Relaxed structures: amorphous SiO2/HfO2 with an oxide layer of 75% P and 25% Mg

Each slab has the added oxide between SiO2 below and HfO2 above. Learned potentials melted, quenched and relaxed it. DFT then relaxed only its middle, for up to 12 steps.

A slab (Hf24Mg2O113P6Si24), relaxed in r2SCAN:
169
Lattice="10.5 0 0 0 10.5 0 0 0 30" pbc="T T F"
O 4.413 2.258 5.335
O 3.94 5.146 5.385
O 2.058 3.404 5.524
O 4.41 7.723 5.639
O 5.436 10.142 5.727
O 2.868 0.084 5.796
O 1.858 6.798 5.795
O 9.622 7.086 5.843
Si 3.628 3.621 5.869
O 0.536 1.276 6.033
O 7.02 7.79 6.001
Si 4.308 0.776 6.084
Si 3.434 6.524 6.121
O 0.703 9.109 6.214
Si 5.616 8.594 6.29
O 10.113 3.799 6.365
Si 0.883 2.815 6.453
O 7.891 5.193 6.474
Si 0.564 7.515 6.471
Si 1.424 10.497 6.532
Si 8.194 6.815 6.595
Si 8.693 3.921 7.138
O 8.135 2.381 7.186
O 3.928 3.719 7.458
O 4.317 1.161 7.676
O 3.536 6.479 7.731
O 5.439 8.671 7.907
O 1.507 2.741 7.97
O 0.491 7.145 8.068
O 1.609 0.13 8.154
O 6.822 0.281 8.204
O 8.406 7.182 8.175
Si 4.563 2.6 8.413
Si 7.302 1.797 8.47
O 6.127 2.892 8.51
O 8.848 4.271 8.699
Si 1.221 1.483 8.957
O 10.131 1.415 9.148
Si 9.74 7.282 9.114
Si 6.03 9.64 9.058
Si 3.432 6.172 9.312
O 2.572 4.825 9.689
O 9.896 8.735 9.812
O 4.093 2.744 9.934
O 4.976 6.028 9.886
O 7.129 8.835 9.94
O 7.843 1.703 10.013
O 2.672 7.438 10.024
O 4.995 10.213 10.174
Si 8.799 4.641 10.258
O 9.596 6.101 10.272
O 1.75 2.106 10.368
Si 9.369 1.766 10.533
Si 2.748 3.415 10.523
O 7.25 4.784 10.739
O 9.533 3.347 11.015
Si 5.971 5.703 11.145
Si 10.084 9.328 11.306
O 9.867 0.467 11.456
Si 7.198 8.493 11.496
Si 2.465 7.907 11.575
O 6.685 7.022 11.765
O 1.017 8.712 11.806
Si 4.745 10.094 11.813
O 3.701 8.85 11.984
O 2.759 3.873 12.063
O 8.7 8.81 12.095
O 4.99 5.177 12.316
O 2.608 6.537 12.442
O 6.283 9.538 12.384
O 4.316 0.838 12.635
Si 3.434 5.175 12.781
O 7.719 1.471 13.619
Mg 7.863 10.101 13.729
O 7.883 4.036 13.925
Mg 3.469 1.161 14.331
O 9.826 6.718 14.325
O 3.395 4.974 14.386
P 7.897 2.638 14.557
O 9.215 9.159 14.688
O 2.44 2.687 14.763
O 0.971 4.678 14.815
O 2.068 10.412 14.828
P 9.987 7.967 15.141
P 2.337 4.098 15.189
Hf 9.475 4.77 15.191
O 9.216 2.655 15.331
O 1.021 8.252 15.332
O 6.696 2.63 15.611
O 4.649 1.22 15.856
O 7.823 6 16.029
P 1.585 9.638 15.991
P 5.931 1.563 16.539
O 6.836 0.322 16.672
O 2.72 4.327 16.661
O 9.583 7.643 16.655
O 0.365 10.162 16.762
O 9.932 4.607 17.028
O 2.688 9.251 16.988
P 8.138 7.041 17.06
O 7.206 8.208 17.229
O 5.772 2.283 17.884
O 8.512 6.401 18.44
O 4.795 5.859 18.483
O 1.736 0.979 18.591
O 8.603 0.984 18.563
Hf 3.157 4.78 18.576
O 1.639 6.227 18.555
Hf 7.087 9.961 18.6
Hf 10.368 10.445 18.741
Hf 10.34 5.049 18.834
O 5.07 10.492 18.77
Hf 3.157 9.952 18.87
O 1.36 3.807 19.256
O 8.953 9.056 19.296
O 1.21 9.09 19.504
O 3.665 3.114 19.692
O 6.547 8.337 19.802
Hf 5.243 1.858 19.928
O 9.377 3.803 19.941
O 3.599 8.291 19.885
Hf 5.131 6.888 20.093
Hf 1.82 2.135 20.187
Hf 8.381 2.187 20.215
Hf 1.762 7.319 20.195
O 6.672 3.113 20.291
Hf 8.321 7.38 20.254
O 6.902 0.544 20.546
O 10.429 1.035 20.549
O 10.297 6.445 20.519
O 3.337 0.711 20.63
O 3.279 5.861 20.649
O 6.884 6.008 20.715
O 1.59 1.916 22.287
O 5.091 1.914 22.284
O 8.591 1.914 22.285
O 1.59 7.167 22.294
O 5.089 7.165 22.289
O 8.595 7.164 22.292
O 1.592 4.641 22.487
O 5.091 4.64 22.485
O 8.594 4.639 22.484
O 1.593 9.889 22.484
O 5.093 9.888 22.481
O 8.596 9.887 22.484
Hf 3.343 0.503 22.769
Hf 6.845 0.502 22.769
Hf 10.344 0.503 22.771
Hf 3.342 5.755 22.777
Hf 6.843 5.752 22.775
Hf 10.343 5.755 22.778
Hf 1.591 3.167 23.873
Hf 5.092 3.165 23.87
Hf 8.593 3.165 23.871
Hf 1.593 8.419 23.877
Hf 5.093 8.418 23.873
Hf 8.595 8.417 23.875
O 3.344 1.872 24.24
O 6.842 1.873 24.238
O 10.34 1.871 24.243
O 3.348 7.124 24.249
O 6.84 7.125 24.244
O 3.341 4.313 24.3
O 6.842 4.313 24.298
O 10.342 4.312 24.3
O 10.341 7.122 24.253
O 3.342 9.565 24.297
O 6.844 9.565 24.296
O 10.345 9.564 24.3

A slab (Hf24Mg2O113P6Si24), relaxed in r2SCAN:
169
Lattice="10.5 0 0 0 10.5 0 0 0 30" pbc="T T F"
O 0.461 9.756 5.285
O 0.655 1.933 5.39
O 9.621 7.134 5.48
O 3.019 0.403 5.717
O 9.746 4.379 5.784
Si 1.363 0.512 5.894
Si 9.87 8.713 5.978
O 8.379 9.39 5.968
Si 10.28 2.947 6.375
Si 9.252 5.818 6.427
O 5.738 10.232 6.397
O 7.651 5.815 6.833
O 3.642 8.702 6.835
Si 4.124 10.233 6.775
O 8.962 2.128 6.913
O 4.944 6.432 6.911
Si 7.14 9.61 7.025
O 2.16 6.698 7.374
O 0.056 8.493 7.431
O 1.25 0.537 7.51
Si 3.674 7.267 7.546
Si 6.43 6.566 7.625
O 0.745 3.134 7.69
O 6.796 8.162 7.689
O 10.139 5.967 7.784
Si 0.728 7.141 8.026
O 7.773 0.113 8.138
O 4.055 0.388 8.268
Si 8.644 1.46 8.364
Si 0.999 1.764 8.547
O 6.143 5.999 9.147
O 3.961 7.389 9.141
O 10.063 1.334 9.185
O 7.74 2.319 9.409
O 2.255 1.837 9.528
Si 3.13 0.461 9.585
O 1.131 7.351 9.619
O 2.053 9.752 9.557
Si 4.883 6.437 10.063
O 3.808 5.329 10.633
Si 1.503 8.645 10.584
O 3.939 0.385 10.967
Si 7.547 2.446 11.024
O 0.054 9.031 11.187
O 5.972 2.897 11.265
O 5.511 7.179 11.286
Si 2.548 4.946 11.508
O 7.859 8.433 11.584
O 2.144 3.481 11.678
O 8.482 3.596 11.67
O 7.782 0.992 11.831
O 2.696 8.711 11.77
O 1.629 6.05 12.188
Si 6.393 8.123 12.229
Si 9.369 8.591 12.207
Si 3.853 9.828 12.204
O 5.379 9.362 12.467
Si 5.738 3.258 12.834
O 9.846 7.175 12.842
Mg 0.888 2.81 12.985
O 5.465 4.844 13.136
Si 8.627 0.799 13.242
O 9.661 2.033 13.186
O 10.284 4.44 13.218
Si 0.313 5.96 13.241
O 4.441 2.402 13.328
O 9.262 9.808 13.255
Si 8.665 3.65 13.418
O 3.446 0.136 13.579
O 7.087 2.856 13.589
O 6.614 7.307 13.58
O 8.027 5.166 13.756
Si 6.574 5.743 13.981
P 3.491 1.568 14.238
O 2.11 2.116 14.238
O 0.996 6.184 14.687
O 8.062 0.846 14.81
O 8.916 3.215 15.181
O 4.156 7.444 15.221
O 6.079 5.77 15.54
O 4.079 1.547 15.632
P 8.217 2.033 15.861
P 5.164 6.917 16.136
P 0.48 6.227 16.169
O 6.777 2.407 16.282
O 9.557 5.945 16.37
O 0.799 7.827 16.395
O 6.316 8.026 16.491
O 1.504 5.443 16.983
O 8.971 1.541 17.083
O 5.458 10.29 17.173
Hf 5.173 1.893 17.317
O 7.943 9.602 17.386
O 2.1 9.805 17.398
O 4.758 6.394 17.489
P 6.491 9.211 17.466
P 1.287 8.562 17.663
O 4.55 3.534 18.221
O 2.091 7.568 18.528
O 0.079 9.059 18.514
Hf 8.832 0.32 18.843
O 6.805 1.229 18.927
O 3.691 1.294 18.912
O 7.138 3.93 18.881
O 10.402 3.959 18.878
Hf 1.513 5.368 19.049
O 7.14 6.41 19.011
O 6.194 8.862 18.96
O 0.208 1.094 19.123
Hf 5.389 5.215 19.057
O 10.293 6.494 19.056
Hf 8.763 5.111 19.321
Hf 2.071 0.033 19.457
Mg 5.227 0.048 19.566
O 3.468 5.717 19.553
O 3.776 9.379 19.854
O 8.648 9.124 20.184
O 1.91 3.737 20.287
Hf 0.083 2.648 20.432
Hf 7.017 2.647 20.471
Hf 3.675 2.742 20.453
Hf 3.274 7.598 20.471
Hf 7.112 7.749 20.461
Hf 10.39 7.954 20.452
O 8.721 1.325 20.747
O 5.3 3.927 20.738
O 8.79 3.827 20.843
O 1.511 9.098 20.755
O 5.26 6.892 20.876
O 1.905 1.372 20.985
O 5.266 1.351 21.024
O 1.519 6.52 20.951
O 8.725 6.577 20.994
O 3.478 2.511 22.607
O 6.98 2.512 22.607
O 10.481 2.51 22.61
O 3.481 7.761 22.605
O 6.983 7.763 22.604
O 10.483 7.762 22.603
O 3.481 5.234 22.803
O 6.979 5.234 22.802
O 10.478 5.234 22.804
O 3.48 10.484 22.8
O 6.982 10.486 22.802
O 10.48 10.483 22.803
Hf 1.73 1.098 23.091
Hf 5.231 1.099 23.089
Hf 8.732 1.099 23.093
Hf 1.729 6.348 23.087
Hf 5.23 6.35 23.088
Hf 8.728 6.348 23.09
Hf 3.48 3.762 24.192
Hf 6.978 3.762 24.192
Hf 10.479 3.762 24.194
Hf 3.48 9.012 24.189
Hf 6.981 9.013 24.189
Hf 10.48 9.01 24.191
O 1.73 2.466 24.564
O 5.229 2.466 24.562
O 8.731 2.467 24.564
O 1.73 4.908 24.615
O 5.229 4.908 24.616
O 8.726 4.908 24.618
O 1.729 7.716 24.558
O 5.232 7.718 24.56
O 8.73 7.717 24.561
O 1.731 10.157 24.617
O 5.23 10.158 24.614
O 8.729 10.159 24.619

A slab (Hf24Mg2O113P6Si24), relaxed in r2SCAN:
169
Lattice="10.5 0 0 0 10.5 0 0 0 30" pbc="T T F"
O 3.448 8.718 5.226
O 0.634 7.739 5.381
O 6.03 9.548 5.356
O 8.596 8.468 5.714
O 4.009 0.845 5.822
Si 4.506 9.771 5.937
O 7.993 0.663 5.987
Si 2.166 7.961 5.952
O 9.42 3.087 6.106
Si 7.485 9.611 6.129
O 9.349 5.873 6.197
O 2.666 6.396 6.178
O 3.148 3.468 6.29
Si 9.773 7.464 6.27
O 10.472 0.589 6.372
Si 9.185 1.55 6.665
Si 3.411 1.947 6.885
Si 9.834 4.478 6.911
Si 2.521 4.906 6.886
O 0.948 4.583 7.06
O 1.863 9.152 7.066
Si 1.078 0.036 7.428
O 2.069 1.305 7.543
O 4.611 9.432 7.535
O 7.209 9.273 7.692
O 10.144 7.732 7.847
O 4.399 2.02 8.182
O 3.348 5.159 8.243
O 8.902 1.745 8.266
O 9.188 4.302 8.4
Si 5.838 8.989 8.49
O 0.243 10.16 8.768
O 5.655 7.423 8.878
Si 10.401 8.623 9.182
Si 9.102 2.96 9.329
Si 3.997 2.022 9.755
Si 3.248 4.954 9.826
O 5.893 9.844 9.85
O 3.217 3.381 10.142
O 9.069 8.449 10.087
O 10.466 2.792 10.204
O 1.143 8.235 10.169
O 3.051 0.807 10.305
O 1.839 5.533 10.309
Si 5.75 6.698 10.325
O 7.889 2.996 10.425
O 7.184 5.959 10.429
O 4.521 5.673 10.521
O 5.334 2.007 10.674
O 9.799 5.646 11.028
Si 6.169 9.395 11.387
O 5.701 7.847 11.487
Si 0.841 5.58 11.568
Si 8.293 5.856 11.607
Si 8.886 8.633 11.703
Si 0.252 2.717 11.815
Si 1.223 8.473 11.793
O 7.699 9.698 11.826
Si 2.581 0.698 11.879
O 1.193 1.466 12.142
Si 7.881 3.038 12.063
Si 5.257 1.474 12.2
O 2.353 9.592 12.171
O 0.903 4.135 12.333
O 10.304 9.107 12.297
O 5.345 10.374 12.331
O 1.29 6.936 12.388
O 8.383 7.255 12.409
O 9.309 2.431 12.527
O 7.824 4.595 12.524
O 3.705 1.602 12.713
O 6.644 2.189 12.823
O 6.837 9.94 14.644
Mg 7.094 1.498 14.959
O 8.448 2.823 15.269
O 5.297 1.986 15.426
O 10.397 7.249 15.626
O 3.32 0.404 15.659
O 0.175 3.965 15.752
O 3.044 5.957 15.873
O 10.275 9.843 15.883
P 9.207 3.851 16.026
O 8.499 5.212 16.037
P 4.003 1.715 16.132
P 6.979 9.601 16.086
O 3.078 2.887 16.2
P 0.466 8.531 16.222
O 1.975 8.605 16.183
Mg 1.941 4.379 16.339
O 7.998 8.504 16.522
O 7.591 0.399 16.734
O 5.671 9.187 16.807
P 3.819 6.091 17.14
O 5.214 5.412 17.211
Hf 9.041 6.718 17.239
Hf 3.413 9.629 17.256
O 4.278 1.227 17.645
O 10.19 1.307 17.607
O 9.1 3.522 17.642
O 4.023 7.57 17.638
O 10.399 8.361 17.741
Hf 9.232 10.064 17.794
O 3.061 5.267 18.25
P 9.956 2.517 18.479
O 10.296 5.947 18.562
O 7.55 6.845 18.63
O 2.024 9.917 18.588
Hf 5.841 8.207 18.807
O 0.806 3.066 18.898
O 6.201 2.961 19.041
O 7.527 9.551 19.004
Hf 4.926 4.568 19.115
O 4.661 9.74 19.185
Hf 4.776 1.246 19.647
O 9.04 2.17 19.659
O 5.307 6.434 19.738
O 9.913 9.981 19.805
O 3.725 3.187 19.91
Hf 1.446 9.914 20.434
Hf 10.473 6.193 20.459
O 3.071 0.916 20.582
Hf 7.475 3.016 20.619
O 8.67 4.828 20.597
Hf 7.234 6.283 20.63
Hf 1.918 2.759 20.653
Hf 8.259 9.389 20.826
O 8.927 7.543 20.859
O 6.339 1.219 21.029
O 0.99 7.988 21.022
O 6.462 8.242 20.979
O 6.12 4.52 21.079
O 0.978 4.564 21.13
O 0.72 1.2 21.173
O 2.18 6.328 22.748
O 2.178 2.839 22.753
O 7.428 2.829 22.754
O 7.429 6.332 22.751
O 2.18 9.831 22.752
O 7.431 9.825 22.753
O 4.903 2.829 22.947
O 10.151 2.834 22.944
O 4.905 6.329 22.944
O 10.154 6.331 22.941
O 4.904 9.828 22.944
O 10.156 9.834 22.946
Hf 0.768 1.085 23.236
Hf 6.019 1.078 23.237
Hf 0.771 4.583 23.234
Hf 6.019 4.58 23.236
Hf 0.771 8.08 23.232
Hf 6.023 8.078 23.237
Hf 3.434 2.83 24.335
Hf 8.685 2.831 24.337
Hf 3.435 6.328 24.332
Hf 8.688 6.329 24.334
Hf 3.436 9.827 24.334
Hf 8.686 9.829 24.335
O 2.142 1.086 24.706
O 7.391 1.08 24.707
O 2.143 4.586 24.709
O 7.394 4.583 24.707
O 2.144 8.08 24.703
O 7.395 8.081 24.71
O 4.582 1.077 24.759
O 9.832 1.082 24.762
O 4.585 4.579 24.76
O 9.835 4.581 24.76
O 4.584 8.078 24.76
O 9.836 8.079 24.756

A slab (Hf24Mg2O113P6Si24), relaxed in r2SCAN:
169
Lattice="10.5 0 0 0 10.5 0 0 0 30" pbc="T T F"
O 6.463 9.793 5.332
O 0.962 0.732 5.386
O 8.982 10.395 5.393
O 3.79 0.089 5.614
O 9.45 2.54 5.634
O 8.366 7.775 5.57
O 7.145 3.904 5.713
O 9.337 5.275 5.943
Si 7.912 9.303 5.911
Si 9.97 1.032 5.993
O 4.889 5.607 6.016
O 4.597 8.189 6.061
Si 2.286 0.317 6.25
Si 5.062 9.721 6.17
O 4.737 3.018 6.256
Si 8.681 3.822 6.281
Si 5.747 4.28 6.448
Si 9.066 6.73 6.625
Si 4.341 6.861 6.921
O 0.046 7.358 6.955
O 1.889 9.407 6.962
O 2.49 1.681 7.123
O 2.732 6.909 7.267
Si 3.699 2.698 7.446
Si 1.471 7.931 7.519
O 7.829 9.237 7.545
O 9.979 0.842 7.609
O 5.452 10.163 7.709
O 8.748 3.639 7.901
O 8.011 6.479 7.885
O 3.157 4.156 7.986
O 6.177 4.528 7.999
O 5.326 6.929 8.231
O 0.675 4.201 8.625
Si 6.609 5.971 8.605
Si 6.807 9.943 8.6
O 4.516 2.015 8.665
O 7.647 0.774 9.034
Si 9.28 0.694 9.059
Si 9.777 3.593 9.128
O 1.229 8.211 9.117
Si 2.171 4.3 9.229
O 9.732 9.82 9.733
O 9.767 2.089 9.818
O 6.548 8.978 9.839
O 2.441 5.694 9.965
O 2.478 2.992 10.144
Si 3.989 2.324 10.203
O 6.83 5.858 10.189
O 9.661 7.111 10.22
Si 0.053 8.499 10.21
O 9.421 4.41 10.49
O 4.912 3.425 10.96
O 3.886 1.027 11.095
Si 9.758 5.861 11.25
Si 6.321 9.029 11.44
Si 2.296 6.064 11.549
O 0.431 8.734 11.743
Si 6.995 6.111 11.79
O 4.783 9.264 11.751
Mg 9.352 2.718 11.923
O 0.731 5.739 11.885
O 2.645 7.556 11.935
O 7.297 10.178 11.985
O 6.694 7.639 12.119
O 7.469 2.171 12.347
Si 4.693 4.248 12.331
O 3.337 5.107 12.305
O 8.521 5.875 12.275
Si 3.917 10.492 12.338
O 9.485 0.812 12.524
O 5.995 5.142 12.596
O 2.431 10.046 12.688
P 8.007 0.824 12.806
Si 1.687 8.604 12.803
O 10.112 3.736 13.339
O 4.662 0.544 13.64
O 4.383 3.261 13.613
O 1.916 3.357 14.011
O 7.648 0.497 14.277
O 1.43 8.114 14.264
P 0.468 3.896 14.543
P 3.31 3.421 14.732
Hf 5.876 0.263 15.132
O 0.663 5.322 15.103
O 3.475 4.718 15.506
O 3.441 2.313 15.753
O 0.037 3.124 15.786
O 5.736 9.011 15.775
Mg 1.691 7.227 15.946
O 5.763 1.392 16.759
O 8.293 4.843 16.86
O 5.788 4.16 16.979
Hf 10.364 4.79 17.118
O 3.35 7.473 17.052
O 6.426 6.529 17.21
O 0.248 6.726 17.338
Hf 3.832 3.721 17.392
P 6.905 5.107 17.472
Hf 5.079 8.074 17.457
O 1.86 4.261 17.779
O 4.746 10.063 18.118
P 5.291 0.971 18.175
O 4.056 1.905 18.534
O 0.226 9.192 18.853
O 7.054 4.802 18.977
O 6.416 1.254 19.118
O 3.969 4.672 19.155
O 10.236 4.915 19.158
O 9.364 0.83 19.282
Hf 10.248 7.269 19.292
O 8.335 7.77 19.274
O 5.255 7.936 19.566
Hf 1.926 4.775 19.754
P 10.465 10.386 19.796
O 1.341 0.537 19.968
O 1.804 6.926 19.974
O 1.885 3.061 20.524
Hf 5.478 4.579 20.637
Hf 3.457 7.97 20.609
Hf 7.853 1.32 20.667
Hf 3.037 1.412 20.687
Hf 8.566 4.631 20.658
Hf 7.107 8.045 20.745
O 6.963 3.202 20.85
O 3.827 9.934 21.034
O 7.084 9.994 20.983
O 9.409 2.877 21.125
O 6.882 6.008 21.116
O 9.68 6.34 21.112
O 9.932 9.82 21.118
O 4.419 2.834 21.168
O 4.229 6.253 21.212
O 8.29 1.129 22.748
O 8.29 4.625 22.748
O 8.293 8.123 22.745
O 3.037 1.123 22.762
O 3.038 4.612 22.769
O 3.04 8.111 22.761
O 5.561 1.125 22.945
O 5.564 8.121 22.942
O 0.315 1.125 22.957
O 0.316 4.623 22.96
O 5.563 4.623 22.951
O 0.319 8.125 22.952
Hf 4.443 2.873 23.247
Hf 9.7 2.875 23.24
Hf 4.446 6.371 23.247
Hf 9.701 6.375 23.236
Hf 4.447 9.871 23.239
Hf 9.702 9.875 23.237
Hf 1.783 1.121 24.348
Hf 7.031 1.125 24.33
Hf 7.035 4.625 24.333
Hf 1.783 8.12 24.346
Hf 7.034 8.124 24.328
Hf 1.781 4.62 24.353
O 3.074 2.865 24.726
O 8.322 2.878 24.705
O 3.073 6.369 24.721
O 8.322 6.379 24.7
O 3.074 9.866 24.709
O 8.322 9.875 24.698
O 0.631 2.872 24.777
O 5.882 2.875 24.767
O 0.63 6.375 24.773
O 5.883 6.378 24.767
O 0.632 9.873 24.774
O 5.883 9.875 24.76

A slab (Hf24Mg2O113P6Si24), relaxed in r2SCAN:
169
Lattice="10.5 0 0 0 10.5 0 0 0 30" pbc="T T F"
O 3.967 4.629 5.221
O 3.258 1.998 5.457
O 1.226 3.705 5.513
O 4.621 7.228 5.554
Si 2.859 3.557 5.816
O 6.643 5.344 5.884
Si 5.016 5.669 5.968
O 6.356 9.007 6.219
O 9.648 1.973 6.285
O 9.304 4.615 6.264
O 8.404 7.239 6.322
O 3.869 9.921 6.273
O 8.76 9.915 6.446
Si 10.417 3.417 6.495
Si 4.815 8.59 6.488
Si 8.084 5.656 6.649
Si 3.644 0.997 6.703
Si 7.81 8.662 6.851
Si 8.967 0.831 7.234
O 5.014 1.647 7.292
O 2.965 3.715 7.428
O 4.716 5.544 7.546
O 2.458 1.23 7.846
O 7.546 1.38 7.792
O 0.539 3.223 8.014
O 4.599 8.04 8.018
O 2.336 6.853 8.202
O 8.011 5.58 8.278
Si 6.07 1.26 8.439
Si 2.073 2.758 8.38
Si 3.93 6.607 8.444
O 9.85 0.458 8.528
O 7.625 8.585 8.484
O 5.637 10.237 8.807
O 10.43 6.488 9.002
O 0.984 8.976 9.093
Si 1.246 7.383 9.282
Si 9.048 5.81 9.506
Si 6.553 9.13 9.567
Si 0.106 10.194 9.708
O 5.981 2.183 9.757
O 2.481 3.058 9.899
O 4.058 6.01 9.933
O 9.308 4.372 10.214
O 5.82 7.959 10.408
O 0.842 0.899 10.515
O 8.456 6.794 10.645
O 7.241 10.06 10.714
O 1.874 7.161 10.784
O 9.678 9.491 10.839
Si 5.959 2.571 11.33
Si 3.157 6.267 11.259
Si 2.88 3.314 11.453
O 7.237 3.521 11.638
O 4.478 3.126 11.662
Si 8.83 3.881 11.692
O 2.604 4.868 11.842
Si 0.537 1.535 11.995
Si 5.611 7.743 12.022
O 9.77 2.589 12.059
Si 6.73 10.339 12.219
O 6.141 1.307 12.335
O 1.916 2.333 12.343
Si 8.456 6.723 12.271
O 4.18 7.026 12.277
Si 9.544 9.536 12.447
O 5.61 9.256 12.632
O 8.947 5.214 12.661
O 6.888 6.967 12.668
O 0.131 0.194 12.903
O 9.411 7.948 12.85
O 8.123 10.164 13.098
Mg 8.041 10.217 15.205
O 6.368 9.287 15.344
O 3.892 8.736 15.351
O 1.832 3.717 15.573
O 7.47 1.424 15.738
O 9.655 9.366 15.728
O 9.793 4.221 15.817
O 3.238 5.822 15.921
O 8.956 6.988 15.942
O 0.847 7.468 15.885
P 5.038 9.519 15.983
O 4.238 3.492 16.247
O 7.259 3.845 16.314
P 3.015 4.348 16.299
O 4.688 0.389 16.438
P 9.989 8.041 16.37
Hf 2.667 7.658 16.607
P 7.635 2.444 16.821
Hf 8.6 5.251 16.926
Hf 0.463 3.323 17.112
O 1.857 9.53 17.107
O 1.692 1.504 17.405
Mg 4.67 2.055 17.433
O 5.144 8.593 17.398
O 9.036 2.385 17.471
O 7.106 6.99 17.684
O 2.386 4.384 17.795
O 10.033 8.141 17.923
O 6.637 2.173 18.031
P 1.786 0.161 18.091
O 10.26 5.037 18.103
P 6.502 8.292 18.13
O 4.917 5.223 18.261
O 7.281 9.595 18.262
O 2.772 7.387 18.548
O 7.645 4.637 18.877
O 3.084 10.498 18.983
O 0.534 10.493 19.059
O 3.835 2.575 19.28
O 0.387 2.875 19.291
Hf 3.518 4.528 19.532
Hf 6.171 5.825 19.515
O 6.075 7.961 19.589
Hf 10.438 8.399 19.927
Hf 7.21 2.915 20.018
Hf 10.429 4.809 20.077
O 9.787 6.634 20.209
Hf 3.618 8.09 20.22
O 8.428 1.227 20.251
Hf 7.054 10.233 20.283
O 5.883 1.359 20.412
Hf 0.031 1.489 20.529
O 4.308 6.282 20.479
Hf 3.756 1.092 20.606
O 5.622 4.133 20.666
O 1.835 4.612 20.739
O 1.785 8.723 20.779
O 8.857 9.298 20.771
O 4.95 9.659 20.806
O 8.894 3.804 20.892
O 1.858 1.146 21.122
O 0.066 2.664 22.439
O 3.571 2.664 22.444
O 7.068 2.666 22.442
O 0.069 7.913 22.44
O 3.57 7.914 22.442
O 7.064 7.915 22.444
O 0.07 5.189 22.635
O 3.572 5.191 22.635
O 7.065 5.192 22.636
O 0.069 10.441 22.634
O 3.571 10.441 22.636
O 7.067 10.443 22.634
Hf 1.821 4.075 22.922
Hf 5.318 4.074 22.927
Hf 8.818 4.075 22.924
Hf 1.819 9.326 22.921
Hf 5.319 9.324 22.925
Hf 8.818 9.326 22.924
Hf 0.07 1.413 24.024
Hf 3.571 1.41 24.026
Hf 7.069 1.411 24.026
Hf 0.07 6.661 24.023
Hf 3.571 6.661 24.026
Hf 7.068 6.66 24.028
O 1.821 0.265 24.448
O 8.818 0.263 24.45
O 1.815 2.706 24.396
O 5.323 2.705 24.402
O 8.821 2.705 24.399
O 1.822 5.513 24.45
O 8.818 5.511 24.45
O 1.816 7.955 24.393
O 5.319 7.954 24.4
O 8.82 7.952 24.394
O 5.32 0.262 24.453
O 5.317 5.511 24.457
